Relaxed structures from a DFT study of interstitial N next to interstitial N in AlN (P63mc)

They can include metastable forms and reference structures, such as a clean host or a free molecule. Learned potentials proposed many of the starting structures, and made any amorphous part.

A periodic cell (Al150N152, charge +2), relaxed in HSE06:
302
Lattice="15.5237 0 0 -7.7618 13.4439 0 0 0 14.9044" pbc="T T T"
N 4.754 4.243 1.818
N 6.464 7.205 1.818
N 6.241 1.688 1.868
N 0.002 1.791 1.892
N 3.099 1.78 1.896
N 9.317 1.787 1.893
N 12.424 1.789 1.892
N -1.546 4.483 1.897
N 1.568 4.5 1.907
N 7.734 4.497 1.908
N 10.873 4.481 1.893
N -3.102 7.184 1.88
N -0.079 7.199 1.879
N 9.42 7.195 1.868
N 2.843 7.321 1.946
N 4.648 9.835 1.907
N -4.657 9.872 1.889
N -1.576 9.872 1.892
N 1.488 9.912 1.879
N 7.77 9.869 1.896
N -6.213 12.549 1.893
N -3.117 12.54 1.889
N -0.011 12.537 1.88
N 3.106 12.541 1.897
N 6.211 12.546 1.892
Al 5.413 5.837 2.271
Al 1.548 0.889 2.48
Al 4.652 0.871 2.474
Al 7.789 0.853 2.481
Al 10.878 0.895 2.48
Al 13.974 0.894 2.479
Al 6.295 3.395 2.491
Al -0.004 3.569 2.482
Al 3.118 3.562 2.472
Al 9.337 3.572 2.481
Al 12.425 3.575 2.48
Al 1.336 6.243 2.523
Al -1.6 6.274 2.477
Al 7.969 6.294 2.491
Al 10.917 6.271 2.481
Al -3.117 8.971 2.476
Al -0.044 8.987 2.483
Al 6.236 8.962 2.472
Al 9.333 8.979 2.474
Al 3.023 9.165 2.523
Al -4.664 11.655 2.478
Al -1.566 11.658 2.476
Al 1.528 11.692 2.477
Al 4.668 11.662 2.482
Al 7.765 11.658 2.48
N 3.851 6.739 2.595
N 3.948 6.683 3.847
N 5.085 6.026 4.192
N 1.551 0.901 4.378
N 4.658 0.902 4.377
N 7.778 0.885 4.377
N 10.878 0.893 4.376
N 13.976 0.893 4.376
N 6.275 3.51 4.379
N 0.004 3.585 4.379
N 3.121 3.615 4.373
N 9.339 3.57 4.373
N 12.427 3.576 4.376
N -1.601 6.268 4.374
N 1.405 6.284 4.399
N 7.859 6.254 4.379
N 10.884 6.265 4.377
N 6.191 8.933 4.373
N -3.12 8.965 4.379
N -0.027 8.978 4.389
N 9.309 8.958 4.377
N 3.022 9.084 4.399
N 4.659 11.647 4.379
N 7.757 11.649 4.378
N -4.666 11.656 4.377
N -1.562 11.662 4.379
N 1.533 11.696 4.374
Al 6.233 1.737 4.99
Al -0.003 1.79 4.968
Al 3.099 1.787 4.963
Al 9.329 1.78 4.968
Al 12.426 1.788 4.967
Al 4.726 4.318 5.007
Al -1.557 4.476 4.969
Al 1.538 4.48 4.987
Al 7.808 4.454 4.976
Al 10.885 4.474 4.968
Al -3.123 7.178 4.978
Al -0.123 7.192 4.998
Al 6.385 7.191 5.007
Al 9.374 7.177 4.99
Al -4.666 9.869 4.967
Al -1.586 9.878 4.973
Al 4.651 9.871 4.987
Al 7.763 9.866 4.963
Al 1.471 9.953 4.998
Al -3.118 12.549 4.967
Al -6.214 12.55 4.967
Al -0.016 12.559 4.978
Al 3.106 12.554 4.969
Al 6.21 12.551 4.968
Al 2.715 7.395 5.074
N 0 1.795 6.863
N 3.105 1.802 6.859
N 6.211 1.787 6.877
N 9.317 1.788 6.863
N 12.422 1.79 6.863
N -1.55 4.485 6.865
N 1.556 4.487 6.875
N 4.666 4.479 6.863
N 7.768 4.478 6.868
N 10.871 4.48 6.863
N -3.108 7.174 6.871
N -0.013 7.18 6.882
N 3.086 7.18 6.856
N 6.216 7.163 6.863
N 9.32 7.171 6.877
N -4.664 9.862 6.862
N -1.564 9.865 6.867
N 1.537 9.865 6.882
N 4.653 9.852 6.875
N 7.754 9.854 6.859
N -6.214 12.55 6.861
N -0.006 12.548 6.871
N 3.103 12.543 6.865
N 6.207 12.546 6.863
N -3.112 12.552 6.862
Al 1.55 0.897 7.45
Al 4.652 0.894 7.456
Al 7.769 0.894 7.463
Al 10.872 0.895 7.453
Al 13.972 0.895 7.453
Al -0.005 3.581 7.458
Al 3.102 3.582 7.467
Al 6.226 3.576 7.473
Al 9.327 3.577 7.455
Al 12.423 3.581 7.453
Al -1.567 6.27 7.469
Al 1.525 6.264 7.488
Al 4.657 6.273 7.451
Al 7.778 6.264 7.473
Al 10.872 6.268 7.463
Al -3.115 8.968 7.457
Al -0.021 8.974 7.474
Al 3.099 8.991 7.488
Al 6.21 8.966 7.467
Al 9.313 8.968 7.456
Al -4.663 11.654 7.451
Al -1.562 11.657 7.457
Al 1.548 11.665 7.469
Al 4.658 11.657 7.458
Al 7.759 11.653 7.45
N 1.552 0.899 9.345
N 4.654 0.897 9.348
N 10.87 0.894 9.348
N 13.973 0.895 9.348
N 9.319 3.582 9.346
N 12.422 3.583 9.348
N 4.651 6.277 9.346
N -3.109 8.964 9.35
N 9.311 8.964 9.348
N 7.76 11.65 9.345
N -4.66 11.653 9.345
N -1.556 11.654 9.35
N 7.765 0.896 9.353
N 0.002 3.586 9.351
N 3.108 3.59 9.359
N 6.208 3.587 9.36
N -1.553 6.273 9.358
N 1.553 6.278 9.369
N 7.759 6.273 9.36
N 10.868 6.27 9.353
N -0.005 8.965 9.363
N 3.101 8.959 9.369
N 6.206 8.956 9.359
N 4.657 11.648 9.351
N 1.553 11.652 9.358
Al 0 1.791 9.936
Al 3.103 1.789 9.936
Al 6.209 1.785 9.933
Al 9.32 1.79 9.936
Al 12.422 1.79 9.935
Al -1.553 4.478 9.94
Al 1.548 4.478 9.945
Al 4.658 4.484 9.949
Al 7.772 4.475 9.935
Al 10.872 4.477 9.936
Al -3.107 7.173 9.937
Al -0.008 7.174 9.948
Al 6.208 7.167 9.949
Al 9.321 7.174 9.933
Al -4.66 9.863 9.934
Al -1.562 9.864 9.94
Al 1.544 9.863 9.948
Al 4.658 9.863 9.945
Al 7.764 9.862 9.936
Al -6.212 12.548 9.931
Al -3.11 12.548 9.934
Al -0.004 12.547 9.937
Al 3.107 12.55 9.94
Al 6.21 12.548 9.936
Al 3.106 7.169 9.962
N 0.001 1.793 11.833
N 3.103 1.791 11.83
N 6.21 1.783 11.825
N 9.32 1.79 11.831
N 12.422 1.79 11.832
N -1.551 4.479 11.834
N 1.55 4.483 11.84
N 7.774 4.474 11.824
N 10.871 4.477 11.831
N -3.102 7.173 11.829
N -0.001 7.172 11.842
N 9.323 7.173 11.825
N -4.659 9.862 11.829
N -1.557 9.861 11.833
N 1.55 9.858 11.842
N 4.654 9.859 11.84
N 7.762 9.86 11.83
N -6.212 12.548 11.828
N -3.108 12.547 11.829
N -0.002 12.544 11.829
N 3.107 12.547 11.834
N 6.209 12.546 11.833
N 4.661 4.485 11.858
N 3.112 7.165 11.87
N 6.208 7.165 11.858
Al 1.55 0.893 12.415
Al 4.655 0.892 12.411
Al 7.769 0.891 12.406
Al 10.872 0.895 12.417
Al 13.973 0.895 12.416
Al -0.004 3.581 12.421
Al 3.096 3.576 12.41
Al 6.228 3.57 12.396
Al 9.325 3.579 12.417
Al 12.422 3.581 12.417
Al -1.558 6.27 12.413
Al 1.541 6.271 12.422
Al 7.784 6.264 12.396
Al 10.874 6.27 12.406
Al -3.109 8.965 12.414
Al -0.01 8.968 12.416
Al 3.102 8.973 12.422
Al 6.213 8.974 12.41
Al 9.316 8.966 12.411
Al -4.66 11.653 12.413
Al -1.557 11.653 12.414
Al 1.552 11.658 12.413
Al 4.658 11.656 12.421
Al 7.763 11.654 12.415
Al 4.664 6.269 12.451
N 1.55 0.894 14.313
N 4.654 0.895 14.31
N 7.776 0.886 14.3
N 10.873 0.893 14.316
N 13.974 0.894 14.314
N 0.002 3.586 14.323
N 3.09 3.575 14.309
N 6.241 3.559 14.287
N 9.324 3.579 14.322
N 12.424 3.58 14.316
N -1.558 6.269 14.307
N 1.542 6.278 14.331
N 7.8 6.259 14.287
N 10.882 6.266 14.3
N -3.11 8.965 14.311
N -0.011 8.969 14.314
N 3.095 8.969 14.331
N 6.211 8.98 14.309
N 9.314 8.965 14.31
N 4.657 11.648 14.323
N -4.661 11.653 14.31
N -1.557 11.654 14.311
N 1.554 11.658 14.308
N 7.762 11.654 14.313
N 4.669 6.266 14.414
Al 4.671 4.401 14.837
Al 6.286 7.198 14.837
Al 0 1.789 14.897
Al 3.1 1.777 14.898
Al 6.223 1.76 14.875
Al 9.321 1.783 14.894
Al 12.424 1.789 14.898
Al -1.554 4.48 14.898
Al 1.548 4.479 14.898
Al 7.775 4.474 14.877
Al 10.877 4.48 14.894
Al -3.105 7.174 14.887
Al -0.03 7.181 14.884
Al 3.079 7.185 14.851
Al 9.348 7.174 14.875
Al -4.658 9.865 14.895
Al -1.567 9.867 14.897
Al 1.528 9.879 14.884
Al 4.656 9.863 14.898
Al 7.772 9.87 14.898
Al -6.211 12.548 14.898
Al -3.111 12.545 14.895
Al -0.004 12.545 14.887
Al 3.105 12.549 14.898
Al 6.212 12.549 14.897

A periodic cell (Al150N152, charge +1, net moment 1 μB), relaxed in HSE06:
302
Lattice="15.5237 0 0 -7.7618 13.4439 0 0 0 14.9044" pbc="T T T"
Al 0.009 1.784 0.003
Al 9.224 1.934 0.031
Al -1.535 4.514 -0.001
Al 1.555 4.462 -0.001
Al 10.865 4.523 0.001
Al -0.025 7.116 0
Al 1.445 9.672 0.001
Al 4.743 9.709 0.004
N 10.623 0.07 0.141
Al 12.525 1.938 0.053
N 3.184 13.378 1.433
N 3.1 12.02 1.729
N 0.003 1.788 1.9
N 3.108 1.784 1.895
N 6.219 1.787 1.896
N 9.26 1.944 1.921
N 12.509 1.971 1.937
N -1.515 4.535 1.896
N 1.557 4.465 1.896
N 4.656 4.465 1.895
N 7.732 4.526 1.896
N 10.869 4.527 1.909
N 0 7.148 1.896
N 3.105 7.13 1.892
N 6.211 7.148 1.895
N -3.099 7.19 1.898
N 9.308 7.189 1.897
N 1.518 9.75 1.894
N 4.692 9.749 1.895
N -4.658 9.87 1.895
N -1.546 9.861 1.894
N 7.756 9.861 1.896
N -6.214 12.549 1.897
N -3.1 12.55 1.895
N 0.037 12.548 1.886
N 6.176 12.546 1.896
Al 1.556 0.896 2.485
Al 4.662 0.896 2.482
Al 7.779 0.911 2.49
Al 13.97 0.914 2.499
Al 0.004 3.586 2.486
Al 3.106 3.574 2.484
Al 6.209 3.584 2.484
Al 9.278 3.703 2.511
Al 12.465 3.72 2.52
Al -1.549 6.3 2.497
Al 1.549 6.252 2.485
Al 4.662 6.252 2.485
Al 7.76 6.295 2.495
Al 10.866 6.318 2.49
Al -0.032 8.915 2.503
Al 3.105 8.906 2.487
Al 6.242 8.914 2.503
Al -3.108 8.98 2.483
Al 9.317 8.979 2.484
Al 1.466 11.514 2.506
Al 4.739 11.511 2.503
Al -4.656 11.659 2.482
Al -1.549 11.658 2.472
Al 7.761 11.656 2.479
Al 10.888 1.334 2.582
N 1.552 0.898 4.382
N 4.662 0.898 4.379
N 7.773 0.899 4.386
N 10.873 0.929 4.383
N 13.967 0.899 4.393
N -0.004 3.586 4.385
N 3.106 3.581 4.381
N 6.216 3.585 4.382
N 9.317 3.612 4.402
N 12.419 3.616 4.409
N -1.554 6.284 4.391
N 1.55 6.268 4.382
N 4.66 6.268 4.381
N 7.764 6.283 4.39
N 10.866 6.295 4.386
N -3.105 8.974 4.379
N -0.004 8.958 4.393
N 3.105 8.953 4.383
N 6.214 8.958 4.394
N 9.314 8.974 4.381
N 1.553 11.642 4.377
N 4.656 11.642 4.375
N -4.657 11.658 4.379
N -1.544 11.658 4.373
N 7.755 11.657 4.378
Al 0.004 1.794 4.973
Al 3.107 1.79 4.969
Al 6.21 1.793 4.969
Al 9.299 1.817 4.995
Al 12.442 1.82 5
Al -1.541 4.497 4.989
Al 1.554 4.475 4.97
Al 4.657 4.475 4.969
Al 7.754 4.495 4.984
Al 10.866 4.511 4.992
Al -3.104 7.186 4.975
Al 0.003 7.165 4.979
Al 3.105 7.156 4.968
Al 6.207 7.165 4.979
Al 9.313 7.185 4.975
Al 1.553 9.845 4.981
Al 4.656 9.845 4.981
Al -4.657 9.868 4.968
Al -1.555 9.866 4.969
Al 7.764 9.864 4.972
Al 6.209 12.55 4.976
Al -6.21 12.551 4.967
Al -3.102 12.551 4.964
Al 0.001 12.551 4.974
Al 3.106 12.553 4.954
N -0.001 1.792 6.868
N 3.105 1.789 6.865
N 6.212 1.792 6.864
N 9.318 1.799 6.88
N 12.417 1.799 6.884
N -1.549 4.484 6.878
N 1.553 4.476 6.865
N 4.657 4.476 6.864
N 7.759 4.484 6.875
N 10.866 4.492 6.881
N -3.105 7.177 6.869
N 0.002 7.167 6.869
N 3.105 7.162 6.861
N 6.206 7.168 6.87
N 9.313 7.177 6.869
N -4.658 9.864 6.863
N -1.554 9.863 6.862
N 1.554 9.86 6.872
N 4.655 9.862 6.872
N 7.761 9.863 6.865
N -6.213 12.549 6.863
N -3.103 12.549 6.86
N 0.006 12.549 6.87
N 6.202 12.548 6.872
N 3.104 12.556 6.854
Al -0.006 8.96 7.446
Al 3.105 8.951 7.445
Al 6.213 8.961 7.449
Al -4.658 11.655 7.449
Al -1.554 11.653 7.449
Al 1.552 0.896 7.453
Al 4.658 0.895 7.451
Al 7.76 0.899 7.456
Al 10.867 0.898 7.469
Al 13.974 0.898 7.46
Al 0.003 3.583 7.457
Al 3.105 3.581 7.452
Al 6.207 3.583 7.454
Al 9.314 3.596 7.462
Al 12.419 3.596 7.464
Al -1.554 6.279 7.456
Al 1.553 6.267 7.451
Al 4.656 6.267 7.452
Al 7.763 6.278 7.455
Al 10.866 6.286 7.459
Al -3.107 8.969 7.452
Al 9.315 8.969 7.453
Al 1.557 11.654 7.458
Al 4.651 11.654 7.461
Al 7.761 11.653 7.452
N 4.658 0.895 9.348
N 3.104 3.58 9.349
N 6.209 3.582 9.349
N -1.558 6.273 9.347
N 1.552 6.265 9.346
N 4.656 6.265 9.346
N 7.764 6.275 9.347
N 3.106 8.945 9.333
N -3.108 8.967 9.347
N -0.01 8.955 9.336
N 6.214 8.958 9.342
N 9.314 8.967 9.348
N -4.659 11.654 9.346
N -1.555 11.651 9.343
N 7.759 11.653 9.347
N 1.55 0.895 9.351
N 7.763 0.899 9.35
N 10.865 0.89 9.373
N 13.969 0.898 9.354
N 0 3.581 9.352
N 9.314 3.589 9.355
N 12.416 3.588 9.357
N 10.865 6.281 9.352
N 1.557 11.649 9.366
N 4.647 11.651 9.369
Al 0 1.791 9.94
Al 3.104 1.788 9.934
Al 6.207 1.792 9.936
Al 9.309 1.8 9.938
Al 12.422 1.8 9.939
Al -1.55 4.483 9.932
Al 1.553 4.474 9.935
Al 4.656 4.474 9.934
Al 7.757 4.484 9.931
Al 10.865 4.491 9.937
Al -3.106 7.175 9.934
Al -0.002 7.161 9.924
Al 3.104 7.156 9.931
Al 6.208 7.163 9.925
Al 9.313 7.176 9.934
Al 1.55 9.833 9.905
Al 4.655 9.839 9.914
Al -4.659 9.863 9.933
Al -1.555 9.859 9.929
Al 7.762 9.86 9.931
Al -6.21 12.547 9.935
Al -3.107 12.547 9.933
Al -0.011 12.551 9.924
Al 6.214 12.551 9.931
Al 3.1 12.547 9.969
N -0.006 1.787 11.84
N 3.103 1.786 11.832
N 6.211 1.79 11.835
N 9.311 1.807 11.838
N 12.419 1.806 11.84
N -1.547 4.482 11.825
N 1.552 4.468 11.833
N 4.656 4.47 11.832
N 7.753 4.485 11.824
N 10.865 4.493 11.833
N -0.002 7.148 11.816
N 3.104 7.149 11.832
N -3.106 7.175 11.829
N 6.207 7.155 11.818
N 9.312 7.176 11.83
N 1.547 9.805 11.787
N 4.656 9.821 11.804
N -4.659 9.863 11.829
N -1.554 9.859 11.827
N 7.759 9.861 11.828
N -6.212 12.546 11.832
N -3.108 12.546 11.831
N -0.016 12.552 11.819
N 6.214 12.553 11.829
N 3.094 12.543 11.921
Al 1.491 11.586 12.349
Al 1.552 0.893 12.417
Al 4.656 0.893 12.416
Al 7.763 0.898 12.414
Al 10.865 0.937 12.408
Al 13.966 0.899 12.424
Al -0.002 3.581 12.418
Al 3.104 3.576 12.416
Al 6.209 3.582 12.417
Al 9.306 3.612 12.412
Al 12.423 3.611 12.412
Al -1.558 6.272 12.408
Al 1.547 6.258 12.412
Al 4.66 6.259 12.412
Al 7.762 6.276 12.409
Al 10.865 6.288 12.418
Al -0.018 8.932 12.395
Al 3.101 8.938 12.397
Al 6.22 8.939 12.397
Al -3.109 8.966 12.415
Al 9.315 8.967 12.415
Al -1.562 11.649 12.42
Al 4.696 11.606 12.368
Al 7.765 11.65 12.42
Al -4.659 11.653 12.418
N 1.377 11.388 14.208
N 4.768 11.468 14.245
N 1.551 0.892 14.316
N 4.66 0.893 14.314
N 7.784 0.895 14.318
N 13.951 0.891 14.334
N -0.006 3.577 14.321
N 3.105 3.573 14.315
N 6.213 3.579 14.318
N 9.29 3.671 14.306
N 12.436 3.663 14.306
N -1.569 6.273 14.302
N 1.546 6.255 14.314
N 4.662 6.257 14.314
N 7.769 6.283 14.304
N 10.864 6.302 14.315
N -0.076 8.867 14.29
N 3.102 8.948 14.321
N 6.265 8.895 14.293
N -3.117 8.971 14.312
N 9.32 8.972 14.313
N -4.66 11.657 14.316
N -1.559 11.652 14.32
N 7.76 11.651 14.321
N 10.887 1.246 14.351
Al 3.056 11.775 14.723
Al 3.106 1.784 14.902
Al 6.207 1.783 14.901
Al 4.655 4.464 14.903
Al 7.74 4.519 14.902
Al 3.105 7.129 14.903
Al 6.225 7.132 14.903
Al -3.106 7.184 14.899
Al 9.312 7.185 14.899
Al -4.659 9.867 14.9
Al -1.567 9.852 14.894
Al 7.772 9.853 14.898
Al -6.211 12.546 14.902
Al -3.106 12.546 14.901
Al 0.024 12.523 14.885
Al 6.193 12.527 14.899

A periodic cell (Al150N152), relaxed in HSE06:
302
Lattice="15.5237 0 0 -7.7618 13.4439 0 0 0 14.9044" pbc="T T T"
Al 0.001 1.786 0.003
Al 3.106 1.787 0.001
Al 1.553 4.469 -0.001
Al 4.659 4.471 0.002
Al 7.764 4.483 0.006
Al 10.858 4.483 0.011
Al 9.313 7.175 0.001
Al 9.305 1.775 0.088
N 9.755 0.074 0.819
N 3.162 12.002 1.797
N 2.678 13.29 1.824
N -0.013 1.79 1.904
N 3.1 1.79 1.899
N 6.207 1.795 1.903
N 12.423 1.872 1.911
N -1.535 4.502 1.894
N 1.552 4.468 1.897
N 4.652 4.473 1.901
N 10.871 4.537 1.921
N 7.715 4.564 1.903
N -0.01 7.135 1.893
N 3.104 7.14 1.893
N -3.099 7.187 1.898
N 6.2 7.171 1.893
N 9.31 7.194 1.904
N 1.507 9.736 1.875
N 4.686 9.783 1.89
N -4.658 9.87 1.897
N -1.556 9.852 1.895
N 7.759 9.867 1.899
N -0.002 12.521 1.92
N -6.21 12.553 1.895
N -3.109 12.551 1.897
N 6.201 12.551 1.895
N 9.217 2.065 2.041
Al 1.548 0.899 2.483
Al 4.658 0.899 2.481
Al 7.773 0.93 2.511
Al 13.95 0.907 2.493
Al 0.001 3.584 2.484
Al 3.105 3.58 2.484
Al 6.211 3.593 2.486
Al 12.445 3.668 2.49
Al -1.557 6.28 2.487
Al 1.549 6.258 2.48
Al 4.659 6.263 2.481
Al 7.745 6.322 2.494
Al 10.872 6.322 2.494
Al -0.036 8.907 2.483
Al 3.105 8.926 2.472
Al 6.227 8.936 2.487
Al -3.109 8.975 2.482
Al 9.316 8.982 2.486
Al 1.465 11.471 2.508
Al 4.767 11.533 2.53
Al -1.567 11.648 2.476
Al -4.658 11.66 2.481
Al 7.77 11.661 2.479
Al 9.26 3.78 2.557
Al 10.817 1.393 2.698
N 1.55 0.901 4.381
N 4.656 0.902 4.381
N 7.762 0.906 4.41
N 13.962 0.909 4.393
N -0.004 3.59 4.383
N 3.104 3.586 4.383
N 6.213 3.595 4.389
N 12.415 3.608 4.393
N -1.558 6.282 4.385
N 1.549 6.272 4.379
N 4.659 6.276 4.381
N 7.757 6.302 4.393
N 10.868 6.303 4.393
N -3.107 8.974 4.381
N -0.005 8.959 4.383
N 3.105 8.961 4.376
N 6.21 8.971 4.386
N 9.313 8.979 4.384
N 1.556 11.645 4.38
N -4.658 11.66 4.38
N -1.554 11.655 4.38
N 4.669 11.657 4.402
N 7.76 11.663 4.379
N 10.867 0.967 4.484
N 9.309 3.658 4.451
Al 0.003 1.799 4.969
Al 3.104 1.795 4.968
Al 6.201 1.802 4.974
Al 9.276 1.849 5.021
Al 12.448 1.83 5.03
Al -1.546 4.495 4.978
Al 1.553 4.481 4.969
Al 4.655 4.483 4.969
Al 7.741 4.519 5.003
Al 10.873 4.522 5.002
Al -3.103 7.188 4.977
Al 0 7.167 4.97
Al 3.103 7.165 4.962
Al 6.202 7.181 4.978
Al 9.312 7.19 4.979
Al 1.553 9.845 4.976
Al -4.657 9.87 4.97
Al -1.555 9.864 4.966
Al 4.655 9.854 4.978
Al 7.761 9.87 4.97
Al -6.208 12.554 4.968
Al -3.105 12.554 4.965
Al -0.003 12.553 4.966
Al 3.105 12.566 4.964
Al 6.218 12.561 4.983
N 0.003 1.797 6.866
N 3.103 1.794 6.865
N 6.202 1.801 6.869
N 9.303 1.814 6.899
N 12.43 1.81 6.905
N -1.55 4.487 6.871
N 1.552 4.48 6.865
N 4.654 4.483 6.866
N 7.75 4.499 6.89
N 10.874 4.499 6.89
N -3.103 7.179 6.872
N 0 7.167 6.863
N 3.103 7.166 6.857
N 6.205 7.176 6.872
N 9.312 7.179 6.876
N -4.657 9.865 6.867
N -1.555 9.862 6.86
N 1.551 9.856 6.865
N 4.656 9.861 6.867
N 7.761 9.866 6.866
N -6.209 12.552 6.865
N -3.106 12.552 6.862
N 0 12.55 6.863
N 3.103 12.556 6.86
N 6.212 12.555 6.874
Al 1.552 6.272 7.45
Al -0.008 8.959 7.443
Al 3.106 8.955 7.442
Al -1.555 11.653 7.445
Al 1.551 11.653 7.445
Al 4.657 11.655 7.447
Al 1.554 0.899 7.454
Al 4.654 0.898 7.453
Al 7.751 0.901 7.454
Al 10.863 0.907 7.453
Al 13.982 0.902 7.465
Al 0.001 3.587 7.457
Al 3.104 3.585 7.453
Al 6.203 3.59 7.463
Al 9.31 3.61 7.467
Al 12.423 3.605 7.476
Al -1.553 6.279 7.458
Al 4.655 6.273 7.453
Al 7.758 6.288 7.468
Al 10.867 6.29 7.468
Al -3.106 8.97 7.456
Al 6.212 8.966 7.453
Al 9.315 8.972 7.457
Al -4.656 11.657 7.453
Al 7.766 11.655 7.455
N 4.655 0.895 9.349
N 7.755 0.898 9.341
N 10.866 0.894 9.349
N 1.551 6.268 9.345
N 4.658 6.269 9.349
N 3.109 8.948 9.329
N -0.012 8.952 9.332
N 6.215 8.959 9.345
N -1.558 11.648 9.337
N 1.549 11.643 9.34
N 4.66 11.647 9.343
N -4.657 11.653 9.35
N 7.766 11.651 9.348
N 1.553 0.896 9.351
N 13.979 0.896 9.35
N -0.001 3.584 9.353
N 3.105 3.583 9.35
N 6.209 3.586 9.356
N 9.314 3.595 9.356
N 12.418 3.595 9.361
N -1.557 6.271 9.352
N 7.763 6.277 9.361
N 10.865 6.28 9.361
N -3.107 8.964 9.351
N 9.315 8.966 9.353
Al 0.003 1.792 9.943
Al 3.105 1.79 9.939
Al 6.206 1.793 9.937
Al 9.307 1.798 9.923
Al 12.425 1.797 9.922
Al -1.552 4.482 9.945
Al 1.553 4.477 9.937
Al 4.657 4.478 9.941
Al 7.761 4.482 9.947
Al 10.863 4.486 9.949
Al -3.105 7.173 9.942
Al -0.002 7.163 9.931
Al 3.105 7.16 9.932
Al 6.208 7.168 9.938
Al 9.314 7.175 9.945
Al 1.55 9.833 9.897
Al 4.657 9.846 9.916
Al -4.657 9.862 9.939
Al -1.553 9.859 9.932
Al 7.763 9.859 9.937
Al -6.207 12.548 9.939
Al -3.104 12.547 9.938
Al -0.01 12.55 9.915
Al 3.103 12.54 9.918
Al 6.216 12.548 9.926
N 0.001 1.788 11.838
N 3.105 1.787 11.835
N 6.205 1.792 11.827
N 9.309 1.792 11.809
N 12.432 1.797 11.807
N -1.553 4.475 11.839
N 1.552 4.471 11.833
N 4.658 4.473 11.836
N 7.765 4.476 11.843
N 10.863 4.479 11.845
N 3.106 7.15 11.827
N -3.107 7.169 11.838
N -0.004 7.15 11.824
N 6.211 7.16 11.832
N 9.315 7.172 11.839
N 1.549 9.801 11.772
N 4.658 9.831 11.806
N -4.657 9.86 11.835
N -1.552 9.857 11.828
N 7.762 9.857 11.833
N -6.207 12.546 11.836
N -3.102 12.545 11.835
N -0.012 12.549 11.799
N 3.1 12.52 11.815
N 6.219 12.548 11.818
Al 1.517 11.592 12.318
Al 1.554 0.894 12.423
Al 4.66 0.894 12.422
Al 7.762 0.896 12.413
Al 10.869 0.896 12.353
Al 13.968 0.894 12.417
Al -0.001 3.579 12.423
Al 3.106 3.578 12.421
Al 6.212 3.579 12.426
Al 9.315 3.57 12.438
Al 12.415 3.58 12.422
Al -1.557 6.267 12.419
Al 1.55 6.262 12.416
Al 4.66 6.263 12.419
Al 7.765 6.269 12.422
Al 10.864 6.272 12.427
Al -0.006 8.941 12.403
Al 3.103 8.943 12.4
Al -3.104 8.963 12.42
Al 6.213 8.951 12.412
Al 9.315 8.963 12.422
Al 4.678 11.624 12.362
Al 7.764 11.649 12.419
Al -4.653 11.652 12.422
Al -1.546 11.651 12.425
N 10.953 0.897 14.205
N 1.485 11.49 14.161
N 4.693 11.595 14.246
N 1.552 0.895 14.321
N 4.653 0.895 14.319
N 7.74 0.908 14.294
N 13.977 0.892 14.323
N -0.002 3.578 14.321
N 3.105 3.578 14.319
N 6.211 3.584 14.325
N 9.316 3.574 14.336
N 12.417 3.591 14.324
N -1.564 6.263 14.313
N 1.549 6.257 14.315
N 4.662 6.26 14.317
N 7.768 6.274 14.316
N 10.863 6.277 14.325
N -0.027 8.913 14.298
N 3.111 8.929 14.304
N 6.221 8.946 14.307
N -3.107 8.965 14.316
N 9.316 8.967 14.32
N -4.653 11.654 14.319
N -1.536 11.654 14.323
N 7.761 11.651 14.318
Al 3.055 12.376 14.648
Al 6.211 1.786 14.902
Al 12.425 1.797 14.893
Al -1.553 4.479 14.898
Al -0.011 7.141 14.898
Al 3.107 7.144 14.899
Al -3.106 7.173 14.901
Al 6.213 7.159 14.899
Al 1.529 9.782 14.871
Al 4.665 9.824 14.893
Al -4.655 9.863 14.902
Al -1.547 9.857 14.894
Al 7.761 9.857 14.9
Al -6.207 12.547 14.901
Al -3.09 12.547 14.9
Al 0.069 12.546 14.888
Al 6.195 12.538 14.888
